Relaxed structures from a DFT study of the Ga vacancy at the threading screw (c-type) dislocation in GaN (P63mc)

They can include metastable forms and reference structures, such as a clean host or a free molecule. Learned potentials proposed many of the starting structures, and made any amorphous part.

The defect in the dipole's cell (Ga335N336, charge -3), relaxed in r2SCAN:
671
Lattice="17.5781 -19.2567 2.5678 20.6375 19.2567 -2.5087 0 0 10.3674" pbc="T T T"
N 15.382 13.294 -1.371
N 16.97 10.532 -1.329
N 23.314 10.556 -1.303
N 24.887 13.331 -1.288
N 20.14 10.55 -1.238
N 18.538 13.315 -1.172
N 21.712 13.324 -1.151
N 23.274 16.097 -0.981
Ga 13.757 8.696 -0.912
Ga 26.528 8.724 -0.897
N 20.096 16.088 -0.928
Ga 15.348 11.452 -0.787
Ga 15.358 5.946 -0.66
Ga 24.962 5.952 -0.698
Ga 16.95 8.7 -0.68
Ga 23.344 8.714 -0.673
Ga 24.923 11.476 -0.733
Ga 20.147 8.712 -0.599
Ga 18.535 11.461 -0.609
Ga 21.731 11.468 -0.593
Ga 16.923 14.213 -0.55
Ga 18.562 5.956 -0.515
Ga 21.762 5.962 -0.526
Ga 23.31 14.224 -0.503
Ga 23.393 3.212 -0.377
Ga 20.114 14.216 -0.446
Ga 16.979 3.208 -0.334
Ga 20.185 3.213 -0.295
N 4.23 3.237 -0.245
Ga 18.492 16.961 -0.216
Ga 21.682 16.967 -0.211
Ga 12.205 0.465 0.023
Ga 15.404 0.467 -0.011
Ga 18.609 0.467 -0.008
Ga 21.825 0.472 -0.016
N 32.796 3.237 0.02
N 7.481 3.227 0.055
N 9.257 0.382 0.234
Ga 2.612 2.286 0.241
Ga 23.434 -2.261 0.357
Ga 5.814 2.286 0.355
Ga 34.418 2.263 0.409
N 28.311 -3.195 0.52
Ga 13.834 -2.279 0.48
N 9.049 5.949 0.5
N 31.233 5.988 0.471
Ga 26.654 -2.226 0.579
N 29.589 3.268 0.622
Ga 31.228 2.264 0.676
N 10.623 8.7 0.699
N 29.656 8.742 0.729
Ga 25.007 -5.005 0.776
N 8.944 -3.141 0.776
N 10.735 3.215 0.798
N 7.424 -5.92 0.919
Ga 12.245 -5.016 0.906
Ga 10.633 -2.238 0.936
Ga 9.047 2.385 0.861
Ga 7.391 5.029 0.87
Ga 32.861 5.023 0.855
N 28.068 5.981 0.911
N 12.229 5.942 0.97
N 13.8 8.694 1.044
Ga 10.65 -7.764 1.139
Ga 26.574 -7.782 1.084
N 26.486 8.738 1.058
Ga 28.168 -5.005 1.203
N 31.408 -3.186 1.169
Ga 8.987 7.777 1.151
N 15.394 11.44 1.168
N 24.896 11.5 1.223
N 5.8 -3.16 1.319
N 26.548 3.142 1.292
Ga 29.712 5.039 1.31
N 15.385 5.918 1.298
N 24.929 5.941 1.257
N 16.974 8.687 1.275
N 23.324 8.716 1.281
N 18.554 11.467 1.346
Ga 9.059 -4.979 1.362
N 13.816 3.135 1.435
Ga 10.585 5.023 1.386
N 18.57 5.93 1.441
N 21.752 5.94 1.429
N 20.149 8.705 1.356
N 21.725 11.48 1.362
N 16.967 14.231 1.405
Ga 7.475 -7.767 1.495
Ga 29.745 -7.792 1.457
Ga 29.787 -2.223 1.547
N 28.445 0.287 1.493
Ga 12.168 7.784 1.539
Ga 28.115 7.807 1.534
N 20.127 14.24 1.509
N 23.298 14.255 1.453
N 34.506 -3.168 1.551
N 16.995 3.162 1.623
N 23.372 3.169 1.58
Ga 31.331 -5.035 1.704
N 7.154 -0.367 1.668
Ga 28.184 2.211 1.728
N 20.183 3.172 1.662
Ga 13.758 10.535 1.657
Ga 26.52 10.568 1.711
N 18.524 16.998 1.739
N 21.692 17.004 1.744
Ga 5.868 -5.027 1.786
N 4.146 -0.388 1.813
Ga 26.56 5.022 1.778
Ga 15.354 7.78 1.842
Ga 24.943 7.795 1.833
Ga 7.387 -2.25 1.891
N 0.996 -0.406 1.868
N 32.851 -0.378 1.911
N 36.031 -0.406 1.945
N 15.429 0.392 1.945
N 18.615 0.414 1.948
N 21.815 0.415 1.941
N 25.041 0.385 1.882
Ga 13.761 5.025 1.866
Ga 16.95 10.527 1.902
Ga 23.334 10.555 1.925
Ga 15.36 13.259 1.863
Ga 24.919 13.321 1.939
N 12.258 0.283 1.98
Ga 18.554 7.787 1.996
Ga 21.749 7.797 1.993
Ga 20.139 10.546 1.992
N 29.629 -0.337 2.092
Ga 12.24 2.218 2.053
Ga 16.964 5.038 2.092
Ga 20.166 5.044 2.149
Ga 23.364 5.043 2.058
Ga 18.529 13.293 2.058
Ga 21.722 13.304 2.077
Ga 4.233 -2.277 2.193
N 20.226 -2.329 2.247
Ga 32.887 -2.293 2.189
Ga 24.988 2.287 2.223
N 2.602 2.351 2.197
Ga 23.303 16.061 2.246
N 15.371 -16.033 2.324
N 18.587 -16.027 2.262
N 17.03 -2.337 2.272
N 23.434 -2.334 2.315
Ga 8.802 0.348 2.312
Ga 15.398 2.287 2.312
N 5.79 2.38 2.305
Ga 20.102 16.047 2.3
N 13.845 -2.362 2.432
Ga 18.589 2.297 2.383
Ga 21.787 2.299 2.367
N 34.421 2.338 2.371
N 16.991 -13.291 2.51
N 20.202 -13.287 2.515
N 18.621 -5.071 2.479
N 21.821 -5.066 2.524
N 18.605 -10.55 2.608
N 17.013 -7.811 2.629
N 20.215 -7.808 2.615
N 15.425 -5.078 2.582
N 26.674 -2.362 2.567
Ga 2.578 0.461 2.599
Ga 5.705 0.475 2.588
N 13.785 -13.284 2.658
N 23.417 -13.292 2.693
N 15.402 -10.549 2.686
N 21.812 -10.548 2.685
N 25.021 -5.057 2.731
Ga 17.025 -0.452 2.692
Ga 26.63 -0.45 2.686
Ga 20.215 -0.446 2.682
Ga 23.419 -0.441 2.685
Ga 34.44 0.434 2.723
Ga 31.343 0.529 2.723
Ga 37.621 0.451 2.684
N 31.213 2.413 2.661
Ga 16.986 -16.977 2.818
N 13.815 -7.809 2.794
N 23.416 -7.803 2.753
Ga 13.856 -0.459 2.753
N 8.953 2.271 2.815
N 7.418 5.061 2.825
N 32.84 5.076 2.813
N 25.014 -10.554 2.918
N 12.203 -10.526 2.909
N 12.234 -5.085 2.859
N 10.679 -2.418 2.896
N 26.605 -7.805 3.041
Ga 18.631 -3.199 2.969
Ga 21.824 -3.189 2.997
Ga 4.188 3.211 2.981
Ga 15.402 -14.231 3.134
Ga 18.595 -14.225 3.067
N 10.609 -7.764 3.096
Ga 15.454 -3.207 3.064
Ga 10.72 -0.53 3.107
N 9.032 7.768 3.109
Ga 21.785 -14.223 3.15
Ga 17.011 -11.473 3.24
Ga 20.199 -11.468 3.242
Ga 17.034 -5.958 3.2
Ga 20.218 -5.95 3.176
N 28.208 -5.082 3.159
Ga 25.026 -3.167 3.165
Ga 15.431 -8.717 3.341
Ga 18.616 -8.712 3.256
Ga 21.801 -8.707 3.322
Ga 23.403 -5.941 3.304
N 9.006 -4.987 3.323
Ga 7.37 3.179 3.268
Ga 32.85 3.194 3.25
N 10.63 4.978 3.347
N 29.635 5.03 3.27
Ga 13.824 -11.468 3.389
Ga 23.383 -11.47 3.403
N 29.79 -7.805 3.415
Ga 13.856 -5.967 3.382
Ga 12.305 -3.233 3.363
Ga 24.978 -8.713 3.54
N 7.429 -7.748 3.453
N 29.939 -2.516 3.496
N 12.209 7.755 3.497
N 28.069 7.798 3.491
Ga 12.24 -8.697 3.569
Ga 26.565 -5.956 3.613
N 13.791 10.533 3.613
Ga 10.651 -11.457 3.678
Ga 10.654 -5.926 3.725
N 31.416 -5.091 3.658
N 5.836 -4.977 3.745
Ga 28.204 -3.25 3.72
N 27.981 2.19 3.715
N 26.478 5.02 3.737
Ga 8.981 5.926 3.724
Ga 31.285 5.946 3.697
N 26.484 10.568 3.668
Ga 29.646 3.179 3.847
N 13.805 4.988 3.824
N 15.383 7.766 3.798
N 24.903 7.794 3.789
N 15.36 13.316 3.815
Ga 9.062 -8.688 3.897
Ga 28.154 -8.716 3.876
N 7.418 -2.171 3.85
N 18.559 7.781 3.949
N 21.731 7.793 3.947
Ga 10.576 8.701 3.926
N 16.962 10.542 3.856
N 20.134 10.556 3.947
N 23.31 10.562 3.88
N 24.884 13.333 3.896
Ga 9.075 -3.159 3.98
N 12.252 2.179 3.998
Ga 10.573 3.143 3.994
N 16.978 5.013 4.046
N 23.319 5.032 4.013
Ga 29.701 8.722 3.956
N 18.527 13.324 4.014
N 21.707 13.329 4.033
Ga 29.75 -5.972 4.054
Ga 7.472 -5.925 4.146
N 32.962 -2.261 4.142
N 20.153 5.026 4.103
Ga 28.114 5.964 4.137
N 4.238 -2.232 4.15
Ga 29.714 -0.753 4.156
N 24.887 2.264 4.178
Ga 12.161 5.933 4.197
N 23.269 16.098 4.203
N 15.397 2.248 4.266
N 18.575 2.264 4.338
N 21.744 2.27 4.321
Ga 13.754 8.703 4.272
Ga 26.524 8.727 4.287
N 20.083 16.094 4.257
Ga 15.339 11.467 4.398
Ga 31.37 -3.308 4.453
Ga 5.883 -3.172 4.543
N 5.832 0.533 4.522
Ga 26.535 3.218 4.508
Ga 15.353 5.95 4.524
Ga 24.942 5.97 4.484
Ga 16.945 8.707 4.504
Ga 23.337 8.722 4.51
Ga 24.921 11.478 4.451
N 16.989 -0.489 4.647
N 20.171 -0.484 4.636
N 23.32 -0.488 4.638
N 26.39 -0.5 4.641
N 2.619 0.499 4.553
N 37.637 0.488 4.642
Ga 20.141 8.718 4.585
Ga 18.529 11.468 4.576
Ga 21.727 11.472 4.591
Ga 16.908 14.228 4.637
N 13.784 -0.507 4.71
N 31.262 0.409 4.692
N 34.445 0.473 4.685
Ga 13.754 3.199 4.658
Ga 18.554 5.962 4.669
Ga 21.749 5.972 4.658
Ga 20.107 14.221 4.74
Ga 23.307 14.226 4.682
N 16.986 -16.918 4.775
Ga 34.492 -3.219 4.779
Ga 16.969 3.212 4.849
Ga 23.35 3.232 4.806
N 18.608 -3.227 4.924
Ga 7.495 -0.403 4.906
Ga 27.992 0.488 4.887
N 4.232 3.238 4.939
Ga 20.164 3.221 4.889
N 18.595 -14.177 5.022
N 15.4 -3.231 5.02
N 21.809 -3.226 4.953
Ga 4.238 -0.447 5.046
Ga 18.471 16.967 4.972
Ga 21.674 16.969 4.974
N 15.395 -14.183 5.09
N 21.793 -14.168 5.104
N 20.217 -5.966 5.131
N 25.012 -3.227 5.122
Ga 1.026 -0.459 5.098
N 10.461 -0.405 5.091
Ga 24.889 0.502 5.129
N 17.002 -11.444 5.195
N 20.205 -11.44 5.196
N 18.611 -8.705 5.21
N 17.01 -5.967 5.155
Ga 32.834 -0.502 5.162
Ga 36.042 -0.473 5.181
Ga 12.2 0.465 5.207
Ga 15.394 0.468 5.172
Ga 18.584 0.469 5.176
Ga 21.756 0.477 5.171
N 7.482 3.228 5.239
N 32.787 3.198 5.209
N 13.801 -11.442 5.345
N 15.405 -8.704 5.296
N 21.816 -8.706 5.276
N 13.798 -5.958 5.339
N 23.423 -5.967 5.261
N 12.169 -3.201 5.327
N 23.409 -11.45 5.358
N 9.256 0.382 5.418
Ga 2.615 2.287 5.425
Ga 15.392 -16.064 5.548
Ga 18.582 -16.053 5.49
N 12.199 -8.696 5.526
N 25.018 -8.718 5.496
Ga 17.016 -2.282 5.501
Ga 20.206 -2.279 5.475
Ga 23.391 -2.267 5.541
Ga 5.816 2.287 5.539
N 10.607 -11.456 5.635
N 26.623 -5.959 5.571
Ga 34.435 2.254 5.593
Ga 17 -13.306 5.738
Ga 20.186 -13.298 5.744
N 10.589 -5.929 5.685
Ga 18.617 -5.033 5.709
N 28.241 -3.167 5.672
Ga 13.83 -2.28 5.664
N 9.049 5.951 5.684
N 31.234 5.973 5.652
Ga 18.604 -10.546 5.838
N 28.2 -8.727 5.833
Ga 20.207 -7.787 5.844
Ga 15.431 -5.035 5.812
Ga 21.805 -5.029 5.753
Ga 26.559 -2.247 5.775
N 29.59 3.199 5.803
Ga 13.821 -13.304 5.887
Ga 23.373 -13.304 5.919
Ga 15.42 -10.547 5.916
Ga 21.792 -10.544 5.914
N 9.018 -8.693 5.854
Ga 17.02 -7.79 5.86
Ga 31.248 2.176 5.884
N 10.622 8.705 5.883
N 29.657 8.737 5.912
Ga 13.833 -7.787 6.025
Ga 23.394 -7.785 5.982
N 29.785 -5.948 6.009
Ga 24.985 -5.015 5.96
N 8.942 -3.141 5.96
Ga 9.047 2.385 6.045
N 10.734 3.216 5.982
Ga 32.859 5.001 6.039
Ga 24.98 -10.553 6.145
Ga 12.236 -10.541 6.136
N 7.423 -5.92 6.103
Ga 12.243 -5.017 6.09
Ga 10.631 -2.239 6.121
Ga 7.392 5.03 6.054
N 28.069 5.968 6.091
N 12.228 5.945 6.154
N 13.798 8.701 6.228
N 26.489 8.735 6.242
Ga 10.648 -7.765 6.323
Ga 26.571 -7.778 6.269
Ga 8.988 7.78 6.334
Ga 28.15 -4.973 6.388
N 31.329 -3.131 6.376
N 24.914 5.958 6.441
N 15.389 11.454 6.352
N 24.896 11.5 6.407
Ga 9.058 -4.979 6.546
N 5.798 -3.159 6.503
N 26.494 3.19 6.473
Ga 29.718 5.015 6.47
N 15.383 5.922 6.481
N 16.97 8.693 6.459
N 20.145 8.71 6.54
N 23.32 8.723 6.465
N 18.549 11.475 6.53
N 21.722 11.485 6.546
Ga 29.738 -7.779 6.642
N 13.814 3.136 6.619
Ga 10.585 5.024 6.57
N 18.566 5.934 6.624
N 21.744 5.948 6.613
N 16.957 14.25 6.59
N 23.296 14.257 6.637
Ga 7.474 -7.767 6.679
N 34.474 -3.15 6.738
Ga 12.168 7.787 6.722
Ga 28.119 7.8 6.716
N 20.122 14.246 6.693
N 28.081 0.429 6.836
N 16.99 3.164 6.807
N 20.173 3.177 6.846
N 23.348 3.184 6.764
Ga 13.755 10.544 6.839
Ga 31.303 -5.002 6.9
Ga 29.689 -2.116 6.871
N 7.152 -0.367 6.852
Ga 26.521 10.567 6.895
N 18.509 17.006 6.925
N 21.686 17.005 6.928
Ga 5.867 -5.027 6.97
N 4.142 -0.387 6.998
Ga 28.135 2.34 6.98
Ga 13.76 5.026 7.05
Ga 26.541 5.053 6.971
Ga 15.352 7.784 7.025
Ga 24.938 7.806 7.02
Ga 15.347 13.279 7.043
Ga 7.385 -2.25 7.075
N 0.985 -0.404 7.055
N 35.998 -0.4 7.141
N 32.728 -0.341 7.14
N 15.424 0.393 7.13
N 18.603 0.416 7.133
N 21.784 0.421 7.13
N 24.952 0.417 7.088
Ga 16.946 10.535 7.084
Ga 23.331 10.56 7.109
Ga 24.918 13.322 7.122
N 12.255 0.283 7.165
Ga 12.239 2.218 7.238
Ga 23.355 5.054 7.245
Ga 18.551 7.791 7.179
Ga 21.745 7.803 7.178
Ga 20.135 10.552 7.176
Ga 18.52 13.303 7.24
Ga 16.962 5.04 7.276
Ga 20.161 5.048 7.334
Ga 21.718 13.308 7.261
N 18.591 -16.026 7.446
Ga 4.229 -2.277 7.378
N 20.215 -2.328 7.432
Ga 32.84 -2.261 7.386
Ga 24.961 2.312 7.419
N 2.602 2.351 7.381
Ga 23.298 16.063 7.429
N 15.377 -16.034 7.505
N 17.025 -2.337 7.457
N 23.41 -2.327 7.5
N 29.219 -0.225 7.491
Ga 8.8 0.347 7.497
Ga 15.395 2.288 7.496
N 34.426 2.34 7.549
N 5.79 2.38 7.489
Ga 20.091 16.054 7.482
N 13.842 -2.362 7.616
Ga 18.584 2.298 7.568
Ga 21.776 2.304 7.553
N 16.991 -13.292 7.694
N 20.202 -13.287 7.699
N 18.618 -5.072 7.663
N 21.815 -5.066 7.709
N 26.616 -2.325 7.737
N 13.781 -13.295 7.844
N 18.604 -10.55 7.792
N 17.011 -7.813 7.813
N 20.213 -7.809 7.799
N 15.423 -5.079 7.766
Ga 2.571 0.461 7.783
Ga 5.702 0.475 7.772
N 23.418 -13.291 7.876
N 15.399 -10.553 7.87
N 21.812 -10.548 7.869
N 23.414 -7.802 7.938
N 25.01 -5.051 7.917
Ga 13.853 -0.459 7.938
Ga 17.019 -0.452 7.877
Ga 20.202 -0.446 7.87
Ga 23.388 -0.435 7.883
Ga 26.564 -0.413 7.875
Ga 34.364 0.438 7.912
Ga 37.599 0.451 7.871
N 31.221 2.356 7.855
Ga 16.993 -16.977 8.002
N 13.814 -7.811 7.978
N 12.232 -5.087 8.043
N 8.953 2.27 8
N 7.418 5.06 8.008
N 32.84 5.065 7.993
N 25.015 -10.551 8.102
N 12.201 -10.532 8.092
N 10.678 -2.419 8.081
Ga 31.043 0.446 8.095
N 26.604 -7.796 8.225
Ga 15.451 -3.208 8.248
Ga 18.626 -3.2 8.153
Ga 21.814 -3.189 8.182
Ga 4.188 3.21 8.165
Ga 15.404 -14.234 8.319
Ga 18.596 -14.224 8.251
Ga 21.786 -14.222 8.334
N 10.609 -7.766 8.28
N 28.196 -5.042 8.347
Ga 25.015 -3.161 8.349
Ga 10.719 -0.53 8.292
N 9.032 7.767 8.292
Ga 17.011 -11.474 8.424
Ga 20.199 -11.467 8.426
Ga 18.615 -8.713 8.44
Ga 17.032 -5.96 8.385
Ga 20.215 -5.951 8.36
Ga 32.848 3.171 8.422
N 29.656 5.059 8.428
Ga 15.429 -8.72 8.525
Ga 21.8 -8.707 8.506
Ga 23.399 -5.939 8.489
N 9.005 -4.989 8.507
Ga 12.303 -3.234 8.547
Ga 7.37 3.178 8.452
N 10.631 4.977 8.531
Ga 13.822 -11.475 8.573
Ga 23.384 -11.468 8.587
N 29.786 -7.791 8.598
N 7.43 -7.75 8.636
Ga 13.855 -5.969 8.566
Ga 24.98 -8.709 8.723
N 29.893 -2.363 8.738
N 12.211 7.752 8.68
N 28.074 7.798 8.673
Ga 12.239 -8.701 8.752
Ga 26.567 -5.94 8.792
N 31.405 -5.059 8.843
N 13.797 10.524 8.796
Ga 10.651 -11.466 8.86
Ga 10.653 -5.928 8.909
N 5.835 -4.977 8.929
Ga 28.248 -3.188 8.915
N 28.123 2.202 8.922
N 26.507 4.998 8.929
Ga 8.981 5.925 8.908
Ga 31.299 5.959 8.879
N 26.486 10.566 8.851
N 7.417 -2.171 9.034
Ga 29.721 3.234 9.028
N 13.808 4.986 9.008
N 15.387 7.762 8.981
N 24.911 7.784 8.976
Ga 9.062 -8.691 9.081
Ga 28.153 -8.709 9.059
N 18.564 7.776 9.133
N 21.737 7.786 9.131
Ga 10.577 8.698 9.109
Ga 29.704 8.724 9.139
Ga 29.744 -5.95 9.23
Ga 9.073 -3.16 9.164
N 12.255 2.178 9.182
Ga 10.576 3.142 9.179
N 16.984 5.01 9.231
N 23.336 5.02 9.199
Ga 7.472 -5.926 9.329
N 4.235 -2.232 9.334
N 32.937 -2.215 9.332
N 20.163 5.02 9.288
Ga 28.129 5.965 9.322
N 24.954 2.259 9.368
Ga 12.162 5.93 9.38
N 15.405 2.247 9.45
N 18.59 2.263 9.523
N 21.776 2.267 9.507
Ga 31.31 -3.232 9.589
Ga 5.881 -3.171 9.727
N 2.611 0.498 9.737
N 5.829 0.532 9.706
Ga 26.621 3.174 9.701
N 17.006 -0.487 9.833
N 20.214 -0.479 9.826
N 23.438 -0.472 9.839
N 26.723 -0.442 9.821
Ga 28.602 0.331 9.786
N 37.613 0.488 9.827
Ga 13.759 3.197 9.842
N 13.791 -0.506 9.894
N 34.372 0.487 9.867
N 16.985 -16.918 9.958
Ga 34.464 -3.194 9.961
N 31.012 0.514 10.038
N 18.621 -3.223 10.109
N 21.839 -3.216 10.14
Ga 7.495 -0.403 10.089
N 18.595 -14.177 10.206
N 15.407 -3.228 10.204
Ga 4.233 -0.447 10.229
N 15.396 -14.185 10.274
N 21.794 -14.167 10.288
N 17.015 -5.965 10.339
N 20.225 -5.961 10.315
N 25.075 -3.201 10.315
Ga 1.011 -0.457 10.278
N 10.463 -0.404 10.275
Ga 32.689 -0.447 10.315
Ga 25.09 0.477 10.284
N 17.004 -11.444 10.378
N 20.207 -11.439 10.38
N 18.614 -8.703 10.394
N 23.438 -5.956 10.446
Ga 35.995 -0.461 10.35
N 13.802 -11.445 10.528
N 23.41 -11.45 10.542
N 15.407 -8.703 10.48
N 21.821 -8.702 10.46
N 13.802 -5.956 10.523
N 12.172 -3.2 10.511
Ga 15.39 -16.068 10.733
Ga 18.581 -16.054 10.673
N 12.202 -8.692 10.709
N 25.021 -8.718 10.68
Ga 17.025 -2.281 10.685
Ga 20.225 -2.277 10.659
N 10.614 -11.447 10.816
N 26.636 -5.962 10.753
Ga 17.001 -13.306 10.922
Ga 20.186 -13.298 10.928
N 10.591 -5.928 10.868
Ga 18.623 -5.031 10.892
Ga 21.816 -5.023 10.937
Ga 18.605 -10.545 11.022
N 9.02 -8.691 11.037
N 28.203 -8.731 11.017
Ga 17.022 -7.789 11.043
Ga 20.211 -7.784 11.028
Ga 15.434 -5.033 10.995
Ga 13.82 -13.31 11.068
Ga 23.374 -13.304 11.102
Ga 15.42 -10.548 11.099
Ga 21.794 -10.542 11.098
Ga 13.836 -7.784 11.208
Ga 23.399 -7.78 11.166
N 29.803 -5.966 11.19
Ga 24.981 -10.553 11.329
Ga 12.241 -10.537 11.32
